Relaxed structures from a DFT study of the 180° domain wall on (11-20) in wurtzite Al0.917B0.083N

They can include metastable forms and reference structures, such as a clean host or a free molecule. Learned potentials proposed many of the starting structures, and made any amorphous part.

The alloy with the wall at one place (Al110B10N120), relaxed in r2SCAN+rVV10:
240
Lattice="9.8166 0 -0.0014 0 10.6047 0.0057 -0.0035 2.6627 23.035" pbc="T T T"
N 2.789 2.912 0.766
Al 4.689 2.893 0.773
N 7.64 2.922 0.823
Al 9.545 2.934 0.795
N 0.286 4.689 0.801
Al 2.21 4.662 0.796
N 5.205 4.65 0.828
N 2.82 8.247 0.814
Al 9.509 8.326 0.815
N 7.549 8.452 0.834
N 0.404 10.007 0.811
Al 2.291 9.997 0.814
Al 7.093 4.664 0.89
Al 4.728 8.289 0.863
B 6.99 10.028 0.878
N 5.296 10.104 1.005
N 7.634 10.806 2.147
N 3.013 0.278 2.295
B 4.654 0.279 2.322
Al 9.518 0.271 2.256
N 5.167 1.845 2.298
N 0.338 2.027 2.311
Al 2.257 2.018 2.295
Al 7.043 2.002 2.293
N 2.799 5.576 2.312
Al 9.502 5.567 2.335
N 0.271 7.346 2.301
Al 2.175 7.341 2.294
Al 4.684 5.568 2.35
N 5.233 7.343 2.381
Al 7.09 7.364 2.36
N 7.602 5.514 2.496
N 5.158 10.108 3.681
N 2.814 2.935 3.83
Al 4.699 2.893 3.839
Al 9.506 2.96 3.82
N 7.585 3.095 3.814
N 0.335 4.696 3.84
Al 2.199 4.691 3.836
N 2.75 8.234 3.833
N 0.332 10.021 3.805
Al 2.234 10.019 3.802
Al 7.05 10.014 3.753
N 5.411 4.686 3.889
B 7.038 4.704 3.857
Al 9.556 8.245 3.859
Al 4.619 8.29 3.865
N 7.663 8.255 3.886
N 7.573 5.485 5.216
N 2.819 5.571 5.348
Al 9.511 5.565 5.344
Al 4.641 10.85 5.347
N 7.644 10.893 5.323
N 5.222 2.036 5.415
N 0.29 2.059 5.355
Al 2.186 2.054 5.356
Al 7.092 2.094 5.36
Al 4.69 5.622 5.429
N 0.335 7.334 5.388
Al 2.237 7.341 5.377
Al 7.054 7.337 5.389
N 2.769 10.888 5.36
Al 9.551 10.879 5.355
N 5.153 7.469 5.519
N 2.758 2.924 6.903
N 7.669 2.941 6.912
Al 9.555 2.945 6.904
Al 4.631 2.955 6.937
N 0.345 4.719 6.898
Al 2.244 4.712 6.898
Al 7.053 4.703 6.892
N 2.968 8.219 6.887
B 4.59 8.173 6.868
N 7.703 8.186 6.932
Al 9.571 8.212 6.929
N 5.156 9.761 6.878
Al 7.063 9.937 6.875
N 0.344 9.982 6.896
Al 2.242 9.972 6.889
N 5.154 4.792 7.065
N 5.098 7.254 8.259
N 0.298 2.044 8.446
Al 2.183 2.036 8.435
N 5.226 1.996 8.418
Al 7.104 2.028 8.441
N 2.97 5.58 8.411
B 4.589 5.603 8.357
N 7.714 5.598 8.381
Al 9.577 5.611 8.424
Al 2.322 7.347 8.43
Al 7.012 7.31 8.433
Al 4.645 10.808 8.404
N 7.662 10.828 8.432
N 2.765 10.865 8.438
Al 9.553 10.859 8.442
N 0.403 7.363 8.467
N 5.168 4.828 9.745
Al 4.654 2.979 9.907
Al 7.061 4.786 9.917
Al 4.686 8.183 9.908
N 2.781 2.952 9.953
N 7.664 2.995 9.972
Al 9.55 2.975 9.972
N 0.349 4.747 9.977
Al 2.251 4.735 9.953
N 2.821 8.228 9.997
Al 9.512 8.197 10.027
Al 7.103 9.933 10.012
N 0.299 9.973 10.004
Al 2.185 9.978 9.978
N 5.237 9.964 9.954
N 7.591 8.095 10.112
N 5.222 2.072 11.449
Al 4.718 5.62 11.412
N 5.412 7.329 11.417
B 7.028 7.309 11.449
Al 7.131 2.031 11.474
N 0.3 2.07 11.48
Al 2.204 2.059 11.47
N 2.819 5.622 11.476
Al 9.52 5.661 11.487
N 7.573 5.781 11.469
Al 2.194 7.344 11.498
N 2.748 10.909 11.476
Al 4.652 10.907 11.452
N 7.704 10.878 11.492
Al 9.61 10.92 11.535
N 0.316 7.382 11.564
N 7.287 8.136 12.918
Al 0.388 2.92 13.129
Al 5.323 2.933 13.107
N 7.24 2.932 13.105
N 2.297 2.958 13.097
Al 2.899 4.693 13.085
N 4.811 4.702 13.07
Al 7.709 4.727 13.075
N 9.621 4.703 13.097
Al 5.37 8.231 13.061
N 2.328 8.251 13.107
Al 7.801 9.941 13.092
Al 2.833 10.002 13.1
N 4.749 9.983 13.078
Al 0.439 8.314 13.198
N 9.735 10.103 13.259
N 9.722 1.805 14.623
Al 2.822 2.023 14.604
N 4.712 2.025 14.618
Al 7.823 1.973 14.602
Al 0.43 5.609 14.618
N 2.306 5.577 14.604
Al 5.336 5.595 14.631
N 7.208 5.602 14.621
Al 2.847 7.357 14.625
N 4.733 7.361 14.627
Al 7.828 7.356 14.573
B 0.479 10.831 14.576
N 7.177 10.835 14.589
N 2.093 10.883 14.588
Al 5.317 10.861 14.607
N 9.73 7.44 14.777
N 9.795 9.901 15.98
Al 0.428 2.856 16.134
N 7.215 2.897 16.134
Al 7.787 4.679 16.137
N 9.67 4.65 16.112
B 0.466 8.245 16.087
N 2.103 8.217 16.14
N 7.177 8.25 16.076
Al 2.741 9.988 16.119
N 4.645 9.995 16.124
Al 7.873 9.97 16.085
N 2.306 2.915 16.154
Al 5.328 2.911 16.17
Al 2.88 4.691 16.15
N 4.766 4.714 16.205
Al 5.32 8.26 16.171
N 9.688 7.486 17.461
Al 0.417 5.634 17.609
Al 7.768 7.387 17.61
Al 0.42 10.83 17.621
N 7.207 10.843 17.624
N 2.313 5.599 17.672
N 7.22 5.6 17.662
Al 2.856 7.385 17.68
Al 5.315 10.802 17.679
N 2.3 10.868 17.698
Al 2.882 12.638 17.698
N 4.769 12.624 17.744
Al 7.774 12.625 17.702
N 9.655 12.612 17.679
Al 5.344 5.646 17.763
N 4.786 7.458 17.821
Al 0.397 8.24 19.132
Al 0.411 2.953 19.188
N 2.309 2.959 19.205
Al 2.907 4.734 19.224
Al 7.743 4.715 19.215
N 9.629 4.744 19.16
N 2.255 8.22 19.207
B 5.376 8.177 19.169
N 7 8.205 19.165
N 4.815 9.755 19.224
Al 2.905 9.943 19.207
Al 7.721 9.964 19.187
N 9.607 9.989 19.174
N 7.216 2.924 19.257
Al 5.342 2.955 19.276
N 4.82 4.794 19.374
N 4.877 7.253 20.578
Al 0.389 5.619 20.707
N 2.251 5.625 20.708
B 5.388 5.583 20.687
N 6.995 5.558 20.742
Al 2.952 7.34 20.688
Al 7.645 7.34 20.727
N 9.544 7.363 20.661
Al 5.334 10.82 20.729
Al 0.404 10.884 20.721
N 2.298 10.876 20.721
N 7.191 10.882 20.717
Al 2.886 12.645 20.732
N 9.659 12.665 20.737
N 4.759 12.61 20.779
Al 7.779 12.638 20.824
N 4.837 4.823 22.05
Al 0.438 2.986 22.231
N 2.356 2.983 22.226
Al 2.909 4.729 22.16
N 9.591 4.704 22.197
N 2.303 8.239 22.199
Al 5.324 8.199 22.199
Al 0.358 8.269 22.197
Al 2.891 9.985 22.249
Al 5.314 2.983 22.294
Al 7.671 4.65 22.266
N 7.218 8.261 22.298
N 4.794 9.975 22.277
Al 7.699 10.045 22.277
N 9.61 10.03 22.262
N 7.194 2.835 22.451

The alloy with the wall at one place (Al110B10N120), relaxed in r2SCAN+rVV10:
240
Lattice="9.8166 0 -0.0009 0 10.6047 0.0045 -0.0024 2.6602 23.0372" pbc="T T T"
N 7.614 8.13 0.632
N 5.224 4.712 0.749
N 2.736 2.909 0.831
Al 4.664 2.947 0.809
N 7.656 2.951 0.802
Al 2.178 4.664 0.811
Al 7.141 4.726 0.782
N 2.696 8.223 0.816
Al 4.641 8.248 0.821
Al 7.149 9.938 0.764
N 5.238 9.993 0.809
Al 9.555 2.879 0.856
N 0.275 4.666 0.851
Al 9.49 8.266 0.858
Al 2.144 9.975 0.859
N 0.208 10.068 0.965
N 0.233 1.777 2.345
Al 2.139 1.972 2.328
N 5.254 2.029 2.329
Al 7.138 2.001 2.309
N 2.751 5.589 2.317
Al 4.638 5.585 2.318
N 7.659 5.563 2.341
Al 7.125 7.333 2.276
N 7.863 10.836 2.282
B 9.473 10.792 2.293
N 2.789 10.852 2.342
Al 4.651 10.867 2.333
Al 9.522 5.593 2.362
Al 2.123 7.354 2.352
N 5.245 7.353 2.362
N 0.215 7.427 2.476
N 0.166 9.88 3.688
N 2.747 2.896 3.846
N 0.297 4.632 3.844
N 2.786 8.242 3.834
N 7.853 8.201 3.817
B 9.484 8.236 3.782
Al 2.094 9.961 3.814
N 5.31 9.99 3.846
Al 7.208 9.972 3.826
Al 9.529 2.838 3.853
Al 4.636 2.904 3.881
N 7.654 2.891 3.876
Al 2.182 4.673 3.85
N 5.19 4.707 3.91
Al 7.074 4.672 3.87
Al 4.645 8.25 3.9
N 0.262 7.467 5.174
Al 9.542 5.614 5.334
Al 2.186 7.377 5.344
N 2.754 10.84 5.346
Al 9.537 10.808 5.329
N 0.295 1.988 5.398
Al 2.18 2.011 5.392
N 5.199 2.012 5.447
Al 7.084 2.017 5.429
N 2.743 5.597 5.371
N 7.646 5.576 5.399
Al 7.109 7.368 5.387
Al 4.646 10.797 5.402
N 7.658 10.843 5.412
Al 4.62 5.641 5.471
N 5.184 7.45 5.542
Al 9.559 8.219 6.845
N 2.745 2.914 6.925
Al 9.544 2.937 6.916
N 0.335 4.724 6.885
Al 2.223 4.704 6.915
N 2.962 8.202 6.877
B 4.592 8.169 6.892
N 7.703 8.192 6.935
Al 7.046 9.919 6.926
N 0.357 9.967 6.88
Al 2.247 9.955 6.902
Al 4.62 2.946 6.978
N 7.649 2.942 6.968
Al 7.05 4.72 6.958
N 5.139 9.747 6.954
N 5.14 4.788 7.084
N 5.094 7.254 8.293
N 2.97 5.573 8.426
B 4.582 5.59 8.394
Al 9.569 5.585 8.433
N 0.407 7.334 8.377
Al 2.317 7.333 8.418
Al 7.007 7.314 8.432
N 2.758 10.869 8.446
N 7.665 10.86 8.422
Al 9.544 10.866 8.409
N 0.282 2.045 8.478
Al 2.168 2.033 8.471
N 5.214 1.995 8.473
Al 7.081 2.013 8.509
N 7.709 5.579 8.464
Al 4.627 10.815 8.47
N 5.143 4.836 9.752
N 0.353 4.663 9.931
Al 2.283 4.68 9.93
Al 7.067 4.668 9.932
Al 4.67 8.225 9.921
Al 9.555 8.223 9.902
N 2.798 2.921 9.964
Al 9.474 2.942 9.997
Al 4.696 3.008 9.96
N 2.77 8.246 9.963
N 7.619 8.236 9.967
N 0.27 9.986 9.951
Al 2.174 9.982 9.966
N 5.228 10.004 10.026
Al 7.133 10.027 9.988
N 7.563 2.859 10.131
Al 5.27 5.578 11.514
N 7.16 5.584 11.521
N 9.664 7.323 11.531
B 7.771 2.039 11.584
N 9.407 2.036 11.625
Al 2.901 2.062 11.599
Al 0.433 5.581 11.552
N 2.349 5.579 11.565
Al 2.864 7.344 11.583
N 4.772 7.346 11.591
Al 7.761 7.309 11.602
Al 0.328 10.931 11.564
N 2.262 10.94 11.568
Al 5.362 11.02 11.62
N 7.27 11.099 11.571
N 4.8 2.203 11.707
N 7.077 2.867 12.897
B 5.395 2.926 12.986
Al 7.716 4.692 13.019
N 9.596 4.693 13.044
Al 0.359 2.938 13.064
N 2.219 2.943 13.057
N 4.848 4.514 13.051
Al 2.924 4.657 13.071
Al 0.355 8.229 13.07
N 2.244 8.245 13.085
Al 5.376 8.229 13.117
Al 2.871 10.007 13.064
N 4.767 10.008 13.092
Al 7.785 10.023 13.088
N 9.647 10.007 13.081
N 7.273 8.17 13.221
N 4.829 2.165 14.398
Al 7.734 2.064 14.515
Al 2.916 2.08 14.551
N 9.622 2.057 14.596
Al 0.354 5.596 14.575
N 2.265 5.587 14.573
Al 5.375 5.586 14.584
N 7.268 5.772 14.567
Al 2.859 7.355 14.606
N 4.72 7.353 14.638
B 7.818 7.357 14.588
N 9.457 7.353 14.592
Al 0.424 10.901 14.613
N 2.332 10.904 14.618
Al 5.331 10.948 14.617
N 7.189 10.902 14.6
N 7.262 8.131 15.94
Al 0.417 2.924 16.13
N 2.331 2.921 16.126
Al 5.331 2.915 16.073
N 7.198 2.974 16.065
Al 2.868 4.714 16.12
N 4.757 4.714 16.136
N 9.669 4.704 16.128
Al 7.79 4.756 16.096
Al 0.355 8.235 16.116
N 2.272 8.246 16.131
Al 7.737 9.972 16.101
N 9.618 10.014 16.134
Al 5.374 8.263 16.155
Al 2.911 10.018 16.165
N 4.833 10.101 16.275
Al 7.736 7.345 17.61
B 5.394 10.826 17.625
N 7.006 10.855 17.642
N 4.828 12.422 17.623
Al 7.718 12.632 17.62
Al 0.42 5.599 17.663
N 2.312 5.614 17.657
Al 5.332 5.618 17.681
N 7.2 5.57 17.659
Al 2.907 7.391 17.683
N 9.614 7.359 17.666
Al 0.397 10.874 17.672
N 2.268 10.869 17.678
Al 2.918 12.598 17.656
N 9.613 12.637 17.66
N 4.827 7.469 17.802
N 4.894 9.929 19.038
N 6.996 8.236 19.123
B 5.389 8.278 19.1
Al 0.41 2.915 19.193
N 2.306 2.912 19.176
Al 5.328 2.856 19.156
N 7.203 2.888 19.198
Al 2.874 4.692 19.182
N 4.753 4.658 19.168
Al 7.776 4.688 19.196
N 9.66 4.695 19.194
Al 0.4 8.259 19.18
N 2.268 8.263 19.182
Al 2.955 9.99 19.165
Al 7.657 9.99 19.208
N 9.55 10 19.178
N 4.825 7.512 20.523
Al 0.417 5.617 20.718
N 2.306 5.619 20.71
Al 5.315 5.649 20.664
N 7.183 5.64 20.716
Al 2.909 7.4 20.689
Al 7.718 7.435 20.693
N 9.594 7.372 20.697
Al 5.373 10.836 20.716
Al 0.359 10.86 20.724
N 2.254 10.857 20.699
Al 2.853 12.624 20.736
N 4.742 12.605 20.708
Al 7.787 12.602 20.757
N 9.654 12.646 20.752
N 7.266 10.783 20.91
Al 5.31 2.967 22.208
N 7.211 2.967 22.216
Al 2.835 4.685 22.23
N 4.741 4.733 22.197
Al 7.758 4.719 22.215
N 9.664 4.723 22.233
Al 0.321 8.249 22.241
N 2.246 8.236 22.22
Al 5.366 8.343 22.164
N 7.291 8.472 22.238
Al 2.824 9.98 22.23
N 4.691 10.023 22.224
B 7.851 9.99 22.242
N 2.264 2.923 22.258
Al 0.355 2.967 22.283
N 9.504 9.998 22.25

The alloy with the wall at one place (Al110B10N120), relaxed in r2SCAN+rVV10:
240
Lattice="9.8166 0 0 0 10.6047 0 -0.0045 2.67 23.036" pbc="T T T"
N 7.612 8.128 0.633
N 2.734 2.909 0.831
Al 4.663 2.946 0.811
N 7.655 2.95 0.802
Al 2.176 4.664 0.81
N 5.222 4.711 0.751
Al 7.139 4.725 0.784
N 2.695 8.223 0.816
Al 4.64 8.248 0.822
Al 7.147 9.937 0.764
N 5.237 9.992 0.809
Al 9.553 2.878 0.855
N 0.273 4.665 0.851
Al 9.489 8.265 0.859
Al 2.142 9.975 0.858
N 0.207 10.067 0.964
N 0.232 1.777 2.343
Al 2.138 1.972 2.327
N 5.252 2.029 2.333
Al 7.136 2 2.309
N 2.75 5.589 2.315
Al 4.637 5.584 2.32
N 7.657 5.561 2.343
Al 7.123 7.332 2.277
N 7.862 10.835 2.277
B 9.473 10.791 2.288
N 2.788 10.853 2.336
Al 4.65 10.867 2.329
Al 9.519 5.592 2.362
Al 2.122 7.354 2.351
N 5.244 7.352 2.363
N 0.213 7.425 2.475
N 0.166 9.88 3.686
N 2.747 2.897 3.845
N 0.294 4.631 3.843
Al 2.18 4.674 3.847
N 2.785 8.243 3.833
N 7.851 8.199 3.819
B 9.483 8.232 3.784
Al 2.094 9.962 3.813
N 5.309 9.99 3.846
Al 7.208 9.97 3.825
Al 9.527 2.837 3.851
Al 4.636 2.904 3.888
N 7.651 2.889 3.876
N 5.188 4.707 3.913
Al 7.072 4.67 3.875
Al 4.644 8.25 3.901
N 0.256 7.466 5.171
Al 9.535 5.612 5.332
Al 2.181 7.378 5.341
N 2.756 10.843 5.343
Al 9.538 10.808 5.324
N 0.298 1.988 5.391
Al 2.183 2.014 5.389
Al 7.08 2.015 5.429
N 2.739 5.598 5.366
N 7.64 5.571 5.407
Al 7.11 7.363 5.388
Al 4.647 10.801 5.4
N 7.659 10.841 5.411
N 5.197 2.016 5.461
Al 4.617 5.641 5.472
N 5.185 7.45 5.544
N 2.757 2.924 6.923
Al 9.534 2.937 6.91
N 0.328 4.718 6.885
Al 2.204 4.703 6.905
N 2.976 8.219 6.862
B 4.588 8.173 6.889
N 7.704 8.185 6.942
Al 9.558 8.216 6.851
Al 7.047 9.91 6.926
N 0.363 9.958 6.871
Al 2.246 9.959 6.901
N 7.648 2.946 6.962
Al 4.628 2.958 7.006
Al 7.039 4.72 6.981
N 5.152 9.744 6.952
N 5.138 4.799 7.096
N 5.057 7.246 8.302
N 0.439 7.326 8.336
N 0.277 2.02 8.426
Al 2.178 2.013 8.43
N 2.949 5.596 8.363
B 4.552 5.625 8.353
Al 9.564 5.619 8.403
Al 2.369 7.342 8.391
Al 7 7.29 8.415
Al 4.666 10.844 8.432
N 7.645 10.85 8.402
N 2.762 10.878 8.421
Al 9.557 10.863 8.379
N 5.228 2.012 8.49
Al 7.136 1.996 8.492
N 7.683 5.588 8.463
N 4.827 4.791 9.835
N 2.289 2.939 10.044
Al 2.925 4.684 9.981
N 9.69 4.688 10.01
Al 0.453 8.236 9.984
N 2.36 8.244 10.032
Al 5.211 8.228 10.017
N 7.122 8.25 10.047
N 9.655 9.973 10.016
Al 0.345 2.924 10.056
Al 5.356 2.991 10.09
Al 7.789 4.636 10.064
Al 2.851 10.016 10.068
N 4.757 10.029 10.101
Al 7.739 10.005 10.053
N 7.272 2.825 10.205
B 7.76 2.053 11.536
Al 0.44 5.572 11.525
N 2.33 5.564 11.523
Al 5.337 5.557 11.483
N 7.192 5.59 11.518
N 9.656 7.341 11.497
Al 0.344 10.915 11.537
Al 2.897 2.085 11.572
N 9.404 2.054 11.557
Al 2.874 7.341 11.568
N 4.747 7.324 11.591
Al 7.775 7.341 11.556
N 2.248 10.937 11.56
Al 5.368 10.983 11.598
N 7.255 11.071 11.558
N 4.781 2.188 11.704
N 7.074 2.87 12.91
B 5.384 2.926 13.006
N 4.852 4.514 13.04
Al 7.721 4.701 13.042
N 9.605 4.699 13.046
Al 0.345 2.933 13.053
N 2.217 2.939 13.059
Al 2.916 4.658 13.061
Al 0.347 8.229 13.069
N 2.242 8.235 13.084
Al 5.375 8.218 13.125
Al 2.862 10.003 13.078
N 4.765 9.999 13.098
Al 7.783 10.019 13.098
N 9.651 10.014 13.08
N 7.278 8.161 13.216
N 4.825 2.166 14.398
Al 2.91 2.081 14.549
Al 7.729 2.064 14.516
N 9.617 2.056 14.589
Al 0.357 5.595 14.574
N 2.268 5.586 14.568
Al 5.37 5.582 14.582
N 7.264 5.774 14.575
N 4.719 7.348 14.643
Al 2.857 7.354 14.606
B 7.816 7.357 14.583
N 9.456 7.351 14.591
Al 0.421 10.901 14.612
N 2.328 10.904 14.623
Al 5.328 10.946 14.616
N 7.185 10.901 14.603
N 7.26 8.132 15.94
Al 0.414 2.923 16.125
N 2.327 2.919 16.126
Al 5.329 2.913 16.075
N 7.196 2.973 16.068
Al 2.867 4.712 16.117
N 4.755 4.711 16.135
N 9.668 4.704 16.129
Al 7.789 4.755 16.1
Al 0.352 8.234 16.115
N 2.27 8.245 16.131
Al 7.734 9.972 16.104
N 9.615 10.014 16.135
Al 5.372 8.263 16.157
Al 2.909 10.017 16.168
N 4.831 10.101 16.276
Al 7.734 7.345 17.609
B 5.392 10.826 17.627
N 7.004 10.855 17.643
N 4.825 12.421 17.619
Al 7.717 12.631 17.617
Al 0.418 5.598 17.663
N 2.311 5.612 17.655
Al 5.33 5.617 17.681
N 7.197 5.57 17.66
Al 2.905 7.39 17.683
N 9.613 7.359 17.666
Al 0.395 10.874 17.672
N 2.265 10.868 17.679
Al 2.915 12.597 17.651
N 9.611 12.637 17.654
N 4.825 7.468 17.803
N 4.891 9.928 19.039
N 6.994 8.235 19.123
B 5.388 8.277 19.101
Al 0.408 2.915 19.191
N 2.304 2.911 19.176
Al 5.326 2.856 19.157
N 7.201 2.887 19.199
Al 2.872 4.691 19.181
N 4.751 4.657 19.168
Al 7.774 4.688 19.197
N 9.659 4.695 19.195
Al 0.398 8.258 19.18
N 2.265 8.262 19.181
Al 2.953 9.989 19.166
Al 7.655 9.989 19.209
N 9.548 9.999 19.179
N 4.823 7.511 20.524
Al 0.415 5.616 20.717
N 2.305 5.619 20.709
Al 5.313 5.648 20.665
N 7.18 5.639 20.716
Al 2.907 7.4 20.689
Al 7.716 7.434 20.694
N 9.592 7.371 20.697
Al 5.371 10.835 20.717
Al 0.357 10.86 20.724
N 2.252 10.857 20.7
Al 2.851 12.623 20.735
N 4.74 12.604 20.709
Al 7.785 12.601 20.758
N 9.652 12.645 20.752
N 7.264 10.782 20.91
Al 5.309 2.966 22.208
N 7.209 2.966 22.216
Al 2.833 4.684 22.23
N 4.74 4.733 22.199
Al 7.755 4.717 22.215
N 9.662 4.722 22.233
Al 0.319 8.249 22.241
N 2.243 8.236 22.219
Al 5.364 8.342 22.165
N 7.289 8.471 22.239
Al 2.822 9.979 22.23
N 4.69 10.022 22.225
B 7.849 9.989 22.242
N 2.263 2.924 22.257
Al 0.353 2.966 22.282
N 9.501 9.997 22.251

The alloy with the wall at one place (Al110B10N120), relaxed in r2SCAN+rVV10:
240
Lattice="9.8166 0 0 0 10.6047 0 -0.0045 2.67 23.036" pbc="T T T"
N 7.62 8.13 0.635
N 2.742 2.909 0.833
Al 4.67 2.947 0.811
N 7.662 2.951 0.804
Al 2.184 4.664 0.814
N 5.23 4.712 0.752
Al 7.147 4.726 0.786
N 2.702 8.223 0.818
Al 4.647 8.249 0.824
Al 7.155 9.938 0.767
N 5.244 9.993 0.811
Al 9.561 2.88 0.858
N 0.281 4.667 0.853
Al 9.497 8.267 0.861
Al 2.15 9.976 0.861
N 0.214 10.069 0.967
N 0.238 1.779 2.347
Al 2.144 1.973 2.33
N 5.259 2.031 2.332
Al 7.143 2.003 2.313
N 2.756 5.59 2.321
Al 4.643 5.586 2.322
N 7.664 5.564 2.344
Al 7.13 7.335 2.28
N 7.868 10.838 2.28
B 9.478 10.794 2.292
N 2.794 10.853 2.34
Al 4.656 10.869 2.33
Al 9.527 5.595 2.365
Al 2.129 7.356 2.355
N 5.251 7.354 2.365
N 0.22 7.429 2.478
N 0.17 9.884 3.691
N 2.751 2.898 3.849
N 0.301 4.636 3.846
N 2.791 8.245 3.838
N 7.857 8.204 3.821
B 9.489 8.239 3.787
Al 2.098 9.964 3.818
N 5.314 9.992 3.848
Al 7.213 9.975 3.83
Al 9.533 2.842 3.855
Al 4.641 2.905 3.884
N 7.657 2.894 3.879
Al 2.186 4.676 3.855
N 5.194 4.71 3.914
Al 7.078 4.675 3.875
Al 4.65 8.252 3.904
N 0.265 7.473 5.176
Al 9.546 5.62 5.336
Al 2.19 7.38 5.348
N 2.756 10.843 5.35
Al 9.54 10.815 5.333
N 0.299 1.994 5.398
Al 2.183 2.015 5.394
Al 7.086 2.021 5.435
N 2.747 5.6 5.376
N 7.649 5.58 5.404
Al 7.112 7.372 5.391
Al 4.649 10.8 5.403
N 7.661 10.848 5.417
N 5.202 2.015 5.452
Al 4.623 5.644 5.475
N 5.188 7.452 5.547
Al 9.563 8.226 6.85
N 2.752 2.919 6.926
Al 9.544 2.945 6.915
N 0.339 4.732 6.886
Al 2.229 4.708 6.923
N 2.967 8.206 6.882
B 4.597 8.171 6.896
N 7.706 8.199 6.939
Al 7.052 9.928 6.936
N 0.358 9.974 6.884
Al 2.246 9.959 6.909
Al 4.627 2.948 6.985
N 7.649 2.948 6.976
Al 7.052 4.727 6.967
N 5.143 9.748 6.951
N 5.141 4.792 7.09
N 5.095 7.255 8.304
N 2.968 5.569 8.439
B 4.585 5.593 8.392
Al 9.574 5.597 8.428
Al 2.325 7.338 8.42
Al 7.018 7.326 8.437
N 0.411 7.35 8.38
N 7.667 10.863 8.438
Al 9.555 10.873 8.415
Al 2.173 2.043 8.468
N 5.214 1.992 8.479
Al 7.086 2.02 8.52
N 0.278 2.061 8.467
N 7.708 5.584 8.472
Al 4.621 10.809 8.457
N 2.747 10.869 8.455
N 5.165 4.82 9.765
Al 9.56 8.233 9.929
N 2.817 2.927 9.988
Al 9.488 2.931 10.025
Al 4.684 2.974 9.988
N 0.358 4.686 9.95
Al 2.261 4.699 9.974
Al 7.045 4.686 9.961
N 2.778 8.235 9.995
Al 4.649 8.199 9.957
N 7.665 8.261 9.986
N 0.29 10.016 9.992
Al 2.183 10.002 10.015
N 5.228 9.986 10.009
Al 7.087 10.053 10.014
N 7.562 2.853 10.183
Al 4.72 5.582 11.434
N 0.331 2.049 11.483
Al 2.21 2.027 11.482
B 6.964 2.081 11.535
N 2.822 5.59 11.508
N 7.64 5.58 11.45
Al 9.545 5.58 11.454
N 0.283 7.327 11.459
Al 2.19 7.32 11.499
N 5.255 7.347 11.512
Al 7.157 7.335 11.528
N 2.828 10.909 11.503
Al 4.741 10.952 11.539
Al 9.477 10.971 11.479
N 7.535 11.115 11.539
N 5.352 2.155 11.598
N 7.079 2.9 12.971
B 5.466 2.956 13.042
N 4.909 4.499 13.042
N 2.295 2.948 13.082
Al 0.421 2.964 13.088
Al 2.952 4.636 13.094
Al 7.704 4.692 13.065
N 9.609 4.676 13.074
Al 0.31 8.249 13.085
N 2.235 8.246 13.114
Al 2.885 9.966 13.103
N 4.799 9.971 13.144
Al 7.721 9.999 13.126
N 9.616 10.015 13.065
Al 5.367 8.22 13.162
N 7.29 8.15 13.252
N 4.85 2.16 14.386
Al 2.95 2.067 14.538
Al 7.762 2.059 14.527
N 9.639 2.052 14.578
Al 0.375 5.595 14.567
N 2.279 5.578 14.571
Al 5.386 5.573 14.581
N 7.269 5.773 14.579
Al 2.861 7.343 14.601
N 4.719 7.328 14.648
N 9.459 7.344 14.595
B 7.825 7.354 14.589
Al 0.428 10.895 14.585
N 2.332 10.9 14.614
Al 5.35 10.949 14.621
N 7.197 10.91 14.624
N 7.267 8.13 15.948
Al 0.435 2.917 16.123
N 2.348 2.908 16.12
Al 5.345 2.907 16.074
N 7.213 2.972 16.07
Al 2.879 4.703 16.121
N 4.768 4.703 16.135
N 9.685 4.699 16.126
Al 7.807 4.752 16.103
Al 0.366 8.23 16.116
N 2.282 8.238 16.132
Al 7.75 9.967 16.113
N 9.631 10.011 16.124
Al 5.378 8.259 16.162
Al 2.915 10.012 16.165
N 4.838 10.099 16.279
Al 7.744 7.342 17.614
B 5.402 10.822 17.629
N 7.016 10.852 17.648
N 4.839 12.417 17.619
Al 7.73 12.628 17.62
Al 0.43 5.594 17.662
N 2.323 5.607 17.656
Al 5.341 5.612 17.681
N 7.209 5.567 17.661
Al 2.915 7.386 17.684
N 9.624 7.356 17.666
Al 0.407 10.87 17.666
N 2.277 10.864 17.678
Al 2.928 12.593 17.65
N 9.625 12.634 17.651
N 4.835 7.463 17.805
N 4.901 9.926 19.041
N 7.004 8.233 19.127
B 5.397 8.274 19.104
Al 0.419 2.912 19.19
N 2.316 2.908 19.175
Al 5.337 2.853 19.157
N 7.213 2.885 19.2
Al 2.883 4.688 19.183
N 4.762 4.655 19.169
Al 7.785 4.686 19.199
N 9.67 4.692 19.195
Al 0.408 8.255 19.18
N 2.275 8.259 19.183
Al 2.962 9.986 19.166
Al 7.666 9.987 19.213
N 9.559 9.997 19.177
N 4.833 7.51 20.526
Al 0.425 5.614 20.719
N 2.314 5.616 20.71
Al 5.323 5.647 20.666
N 7.19 5.637 20.718
Al 2.916 7.398 20.691
Al 7.726 7.433 20.697
N 9.602 7.37 20.699
Al 5.38 10.834 20.719
Al 0.366 10.858 20.724
N 2.261 10.854 20.7
Al 2.861 12.621 20.736
N 4.75 12.603 20.709
Al 7.795 12.6 20.76
N 9.662 12.644 20.752
N 7.274 10.781 20.912
Al 5.317 2.965 22.209
N 7.218 2.965 22.218
Al 2.841 4.683 22.232
N 4.748 4.733 22.2
Al 7.764 4.717 22.218
N 9.671 4.722 22.236
Al 0.327 8.249 22.243
N 2.252 8.235 22.222
Al 5.372 8.342 22.167
N 7.298 8.471 22.241
Al 2.83 9.979 22.232
N 4.698 10.022 22.227
B 7.858 9.99 22.244
N 2.271 2.922 22.258
Al 0.362 2.966 22.284
N 9.51 9.998 22.252
